Relaxed structures from a DFT study of gaseous IrMe; name: methyliridium

They can include metastable forms and fragments. An ion may have rearranged or come apart. Learned potentials proposed many of the starting structures.

The neutral form of IrMe (1 C, 3 H and 1 Ir atoms, triplet), relaxed in ωB97X-D3(BJ):
5
pbc="F F F"
Ir 0.519 -1.054 1.374
C -0.053 0.108 -0.141
H -1.034 0.536 0.091
H -0.115 -0.498 -1.051
H 0.683 0.907 -0.273

The cation of IrMe (1 C, 3 H and 1 Ir atoms, charge +1, quartet), relaxed in ωB97X-D3(BJ):
5
pbc="F F F"
Ir 0.092 -1.765 0.275
C -0.01 0.201 -0.031
H 0.507 0.687 0.803
H -1.072 0.47 -0.059
H 0.483 0.407 -0.987

The anion of IrMe (1 C, 3 H and 1 Ir atoms, charge -1, doublet), relaxed in ωB97X-D3(BJ):
5
pbc="F F F"
Ir 1.382 0.757 -0.943
C -0.117 -0.064 0.078
H 0.1 -1.116 0.339
H -0.304 0.477 1.024
H -1.061 -0.055 -0.498
